Relaxed crystal structures

AcF3 (Pmmn), relaxed in r2SCAN:
{"group": "Pmmn", "origin": 2, "cell": {"a": 4.321, "b": 5.502, "c": 4.62}, "sites": [["Ac", "2a", 0.25, 0.25, 0.2153], ["F", "2b", 0.25, 0.75, 0.1329], ["F", "4e", 0.25, 0.0046, 0.6836]]}

BiF3 (Pmmn), relaxed in r2SCAN:
{"group": "Pmmn", "origin": 2, "cell": {"a": 4.036, "b": 4.923, "c": 5.077}, "sites": [["Bi", "2a", 0.25, 0.25, 0.2581], ["F", "2b", 0.25, 0.75, 0.0831], ["F", "4e", 0.25, -0.0015, 0.6368]]}

RbTlF2 (Pmmn), relaxed in r2SCAN:
{"group": "Pmmn", "origin": 2, "cell": {"a": 4.07, "b": 6.712, "c": 6.395}, "sites": [["Tl", "2a", 0.25, 0.25, 0.5795], ["Rb", "2b", 0.25, 0.75, 0.9201], ["F", "4e", 0.25, 0.0146, 0.2606]]}

CsRbF2 (Pmmn), relaxed in r2SCAN:
{"group": "Pmmn", "origin": 2, "cell": {"a": 4.018, "b": 6.967, "c": 6.958}, "sites": [["Cs", "2a", 0.25, 0.25, 0.587], ["Rb", "2b", 0.25, 0.75, 0.9195], ["F", "4e", 0.25, 0.0054, 0.2345]]}

NaAgF2 (Pmmn), relaxed in r2SCAN:
{"group": "Pmmn", "origin": 2, "cell": {"a": 3.136, "b": 5.747, "c": 5.904}, "sites": [["Ag", "2a", 0.25, 0.25, 0.5629], ["Na", "2b", 0.25, 0.75, 0.9264], ["F", "4e", 0.25, 0.0044, 0.2251]]}

TlAgF2 (Pmmn), relaxed in r2SCAN:
{"group": "Pmmn", "origin": 2, "cell": {"a": 3.775, "b": 6.471, "c": 5.562}, "sites": [["Tl", "2a", 0.25, 0.25, 0.6281], ["Ag", "2b", 0.25, 0.75, 0.8999], ["F", "4e", 0.25, 0.0275, 0.216]]}

RbAgF2 (Pmmn), relaxed in r2SCAN:
{"group": "Pmmn", "origin": 2, "cell": {"a": 3.669, "b": 6.359, "c": 6.083}, "sites": [["Rb", "2a", 0.25, 0.25, 0.6047], ["Ag", "2b", 0.25, 0.75, 0.9139], ["F", "4e", 0.25, 0.0175, 0.2145]]}

TlF (Pmmn), relaxed in r2SCAN:
{"group": "Pmmn", "origin": 2, "cell": {"a": 3.622, "b": 6.9, "c": 6.829}, "sites": [["Tl", "2a", 0.25, 0.25, 0.6034], ["Tl", "2b", 0.25, 0.75, 0.9044], ["F", "4e", 0.25, 0.04, 0.2797]]}

RbF (P63/mmc), relaxed in r2SCAN:
{"group": "P6_3/mmc", "cell": {"a": 3.878, "c": 6.793}, "sites": [["Rb", "2c", "1/3", "2/3", 0.25], ["F", "2a", 0, 0, 0]]}

AcF3 (Pmmn), relaxed in PBEsol:
{"group": "Pmmn", "origin": 2, "cell": {"a": 4.279, "b": 5.451, "c": 4.608}, "sites": [["Ac", "2a", 0.25, 0.25, 0.2154], ["F", "2b", 0.25, 0.75, 0.1291], ["F", "4e", 0.25, 0.0048, 0.6818]]}
